Relaxed structures from a DFT study of the etch step F2(g) → 2 F (each on 1 Si) (F2 breaking its F-F bond) on bare Si(100), with buckled dimers (p(2×2))

They can include metastable forms, forms that only their symmetry keeps from distorting, and reference structures, such as a clean host or a free molecule. Many lattices were held, and may come from another functional. Learned potentials proposed many of the starting structures, and made any amorphous part.

A slab (2 F, 16 H and 56 Si atoms), relaxed in r2SCAN+rVV10 with the first 32 atoms held:
74
Lattice="10.8715 0 0 0 10.8715 0 0 0 25" pbc="T T F"
H 0.814 0.797 6.007
H 6.227 0.815 6
H 1.92 1.904 6.007
H 7.338 1.927 6
H 3.515 3.532 6.007
H 8.969 3.509 6
H 4.622 4.638 6.007
H 10.08 4.62 6
H 6.25 6.233 6.007
H 0.791 6.251 6
H 7.356 7.339 6.007
H 1.903 7.362 6
H 3.533 8.945 6
H 8.951 8.968 6.007
H 4.644 10.056 6
H 10.057 10.074 6.007
Si 0 0 6.928
Si 5.436 0 6.928
Si 2.718 2.718 6.928
Si 8.154 2.718 6.928
Si 0 5.436 6.928
Si 5.436 5.436 6.928
Si 2.718 8.154 6.928
Si 8.154 8.154 6.928
Si 4.077 1.359 8.287
Si 9.513 1.359 8.287
Si 1.359 4.077 8.287
Si 6.795 4.077 8.287
Si 4.077 6.795 8.287
Si 9.513 6.795 8.287
Si 1.359 9.513 8.287
Si 6.795 9.513 8.287
Si 8.139 0.008 9.637
Si 5.475 2.691 9.643
Si 10.831 2.758 9.64
Si 8.168 5.418 9.643
Si 0.035 8.11 9.638
Si 5.392 8.192 9.639
Si 2.724 10.863 9.643
Si 2.72 5.446 9.653
Si 1.348 1.389 10.908
Si 4.113 4.066 10.941
Si 6.765 6.796 10.897
Si 9.525 9.493 10.905
Si 6.811 1.345 11.071
Si 9.5 4.09 11.095
Si 1.37 6.775 11.08
Si 4.051 9.524 11.085
Si 10.87 -0.001 12.227
Si 2.706 2.735 12.24
Si 8.142 8.128 12.213
Si 5.456 5.467 12.289
Si 5.411 0.03 12.462
Si 8.163 2.692 12.484
Si 0.031 5.41 12.494
Si 2.694 8.158 12.486
Si 9.533 6.914 13.714
Si 6.822 9.455 13.692
Si 9.672 1.37 13.761
Si 4.062 1.502 13.753
Si 1.421 3.954 13.764
Si 6.659 3.996 13.777
Si 4.087 6.717 13.75
Si 1.204 9.513 13.75
Si 2.007 0.707 14.48
Si 7.58 5.96 14.507
Si 8.892 10.176 14.477
Si 5.926 7.636 14.874
Si 3.248 4.866 14.955
Si 0.457 2.295 15.179
Si 4.962 3.153 15.187
Si 10.422 8.572 15.182
F 2.798 5.344 16.429
F 5.698 7.953 16.432

A slab (2 F, 16 H and 56 Si atoms), relaxed in r2SCAN+rVV10 with the first 32 atoms held:
74
Lattice="10.8715 0 0 0 10.8715 0 0 0 25" pbc="T T F"
H 0.814 0.797 6.007
H 6.227 0.815 6
H 1.92 1.904 6.007
H 7.338 1.927 6
H 3.515 3.532 6.007
H 8.969 3.509 6
H 4.622 4.638 6.007
H 10.08 4.62 6
H 6.25 6.233 6.007
H 0.791 6.251 6
H 7.356 7.339 6.007
H 1.903 7.362 6
H 3.533 8.945 6
H 8.951 8.968 6.007
H 4.644 10.056 6
H 10.057 10.074 6.007
Si 0 0 6.928
Si 5.436 0 6.928
Si 2.718 2.718 6.928
Si 8.154 2.718 6.928
Si 0 5.436 6.928
Si 5.436 5.436 6.928
Si 2.718 8.154 6.928
Si 8.154 8.154 6.928
Si 4.077 1.359 8.287
Si 9.513 1.359 8.287
Si 1.359 4.077 8.287
Si 6.795 4.077 8.287
Si 4.077 6.795 8.287
Si 9.513 6.795 8.287
Si 1.359 9.513 8.287
Si 6.795 9.513 8.287
Si 8.142 0.012 9.641
Si 5.471 2.692 9.642
Si 10.836 2.758 9.64
Si 8.169 5.416 9.644
Si 2.703 5.453 9.645
Si 0.033 8.115 9.643
Si 5.402 8.18 9.643
Si 2.728 10.862 9.644
Si 1.346 1.382 10.911
Si 4.093 4.072 10.917
Si 6.774 6.786 10.915
Si 9.519 9.492 10.912
Si 6.815 1.355 11.077
Si 9.509 4.093 11.091
Si 1.366 6.78 11.091
Si 4.06 9.517 11.078
Si 2.703 2.748 12.231
Si 8.164 8.113 12.226
Si 10.869 10.87 12.233
Si 5.434 5.431 12.264
Si 8.175 2.702 12.489
Si 0.007 5.431 12.508
Si 2.71 8.161 12.489
Si 5.443 10.87 12.455
Si 4.044 1.443 13.709
Si 6.749 4.121 13.739
Si 4.134 6.735 13.739
Si 9.496 6.915 13.747
Si 6.848 9.427 13.705
Si 9.679 1.372 13.772
Si 1.394 3.954 13.757
Si 1.212 9.511 13.757
Si 1.976 0.712 14.487
Si 8.918 10.167 14.479
Si 4.913 3.251 14.9
Si 3.195 4.928 14.918
Si 7.679 5.944 14.855
Si 5.973 7.61 14.922
Si 0.447 2.312 15.207
Si 10.442 8.566 15.182
F 2.816 5.329 16.43
F 5.6 8.036 16.429
